Relaxed structures from a DFT study of these cases:
- the A step (close-packed, with a square microfacet) on the N-ended (111) surface of TiN (Fm-3m); unreconstructed, one layer high, from the vicinal (112) surface with terraces 6.9 Å wide
- the (112) surface of TiN (Fm-3m); unreconstructed, vicinal to N-ended (111)

They can include metastable forms, forms that only their symmetry keeps from distorting, and reference structures, such as a clean host or a free molecule. Many lattices were held, and may come from another functional.

A slab (21 N and 19 Ti atoms), relaxed in PBEsol:
40
Lattice="2.9776 0 0 0 7.2935 0 0 0 29.2" pbc="T T F"
N 0 1.001 6.234
Ti 1.489 0.063 6.969
N 1.489 3.577 7.026
Ti 0 2.471 7.488
N 0 6.058 7.811
Ti 1.489 4.815 8.446
N 1.489 1.19 8.588
N 0 3.629 9.428
Ti 0 7.258 9.532
Ti 1.489 2.417 10.286
N 1.489 6.046 10.307
N 0 1.22 11.173
Ti 0 4.881 11.169
Ti 1.489 0.008 12.021
N 1.489 3.636 12.007
Ti 0 2.425 12.863
N 0 6.079 12.895
N 1.489 1.221 13.75
Ti 1.489 4.84 13.736
Ti 0 0 14.6
N 0 3.647 14.6
Ti 1.489 2.453 15.464
N 1.489 6.072 15.45
N 0 1.215 16.305
Ti 0 4.868 16.337
N 1.489 3.657 17.193
Ti 1.489 7.286 17.179
Ti 0 2.413 18.031
N 0 6.074 18.027
N 1.489 1.247 18.893
Ti 1.489 4.876 18.914
Ti 0 0.036 19.668
N 0 3.664 19.772
N 1.489 6.104 20.612
Ti 1.489 2.479 20.754
N 0 1.235 21.389
Ti 0 4.823 21.712
N 1.489 3.717 22.174
Ti 1.489 7.231 22.231
N 0 6.293 22.966

A slab (15 N and 13 Ti atoms), relaxed in PBEsol:
28
Lattice="2.9776 0 0 0 7.2935 0 0 0 24" pbc="T T F"
N 1.489 1.008 6.21
Ti 0 0.068 6.947
N 0 3.586 7.002
Ti 1.489 2.475 7.464
N 1.489 6.07 7.795
Ti 0 4.816 8.424
N 0 1.197 8.564
N 1.489 3.637 9.407
Ti 1.489 7.27 9.511
Ti 0 2.431 10.259
N 0 6.047 10.284
N 1.489 1.223 11.144
Ti 1.489 4.879 11.162
Ti 0 0 12
N 0 3.647 12
Ti 1.489 2.414 12.838
N 1.489 6.071 12.856
N 0 1.247 13.716
Ti 0 4.863 13.741
Ti 1.489 0.023 14.489
N 1.489 3.656 14.593
N 0 6.096 15.436
Ti 0 2.478 15.576
N 1.489 1.223 16.205
Ti 1.489 4.818 16.536
N 0 3.708 16.998
Ti 0 7.225 17.053
N 1.489 6.286 17.79

A slab (20 N and 20 Ti atoms), relaxed in PBEsol:
40
Lattice="2.9776 0 0 0 7.2935 0 0 0 28.3" pbc="T T F"
N 2.233 2.359 6.151
Ti 2.233 6.068 6.214
Ti 0.744 1.383 6.79
N 0.744 4.925 6.825
Ti 2.233 3.67 7.616
N 2.233 7.282 7.698
N 0.744 2.427 8.547
Ti 0.744 6.085 8.644
Ti 2.233 1.176 9.392
N 2.233 4.839 9.423
N 0.744 0.016 10.307
Ti 0.744 3.65 10.278
N 2.233 2.432 11.133
Ti 2.233 6.077 11.14
Ti 0.744 1.223 11.995
N 0.744 4.852 11.998
N 2.233 0.001 12.864
Ti 2.233 3.65 12.884
N 0.744 2.423 13.71
Ti 0.744 6.066 13.722
Ti 2.233 1.227 14.578
N 2.233 4.87 14.59
Ti 0.744 3.643 15.416
N 0.744 7.293 15.436
N 2.233 2.442 16.302
Ti 2.233 6.07 16.305
Ti 0.744 1.216 17.16
N 0.744 4.862 17.167
Ti 2.233 3.644 18.022
N 2.233 7.277 17.993
N 0.744 2.454 18.877
Ti 0.744 6.118 18.908
Ti 2.233 1.208 19.656
N 2.233 4.867 19.753
N 0.744 0.012 20.602
Ti 0.744 3.624 20.684
N 2.233 2.369 21.475
Ti 2.233 5.91 21.51
Ti 0.744 1.226 22.086
N 0.744 4.935 22.149

A slab (14 N and 14 Ti atoms), relaxed in PBEsol:
28
Lattice="2.9776 0 0 0 7.2935 0 0 0 23.2" pbc="T T F"
N 0.744 2.347 6.176
Ti 0.744 6.055 6.243
Ti 2.233 1.374 6.815
N 2.233 4.913 6.846
Ti 0.744 3.66 7.649
N 0.744 7.275 7.728
N 2.233 2.418 8.571
Ti 2.233 6.074 8.667
Ti 0.744 1.175 9.415
N 0.744 4.837 9.454
N 2.233 0.014 10.332
Ti 2.233 3.65 10.295
N 0.744 2.438 11.16
Ti 0.744 6.069 11.171
Ti 2.233 1.224 12.029
N 2.233 4.855 12.04
Ti 0.744 3.643 12.905
N 0.744 7.28 12.868
N 2.233 2.457 13.746
Ti 2.233 6.118 13.785
Ti 0.744 1.219 14.533
N 0.744 4.875 14.629
N 2.233 0.018 15.472
Ti 2.233 3.633 15.551
N 0.744 2.38 16.354
Ti 0.744 5.92 16.385
Ti 2.233 1.239 16.957
N 2.233 4.946 17.024
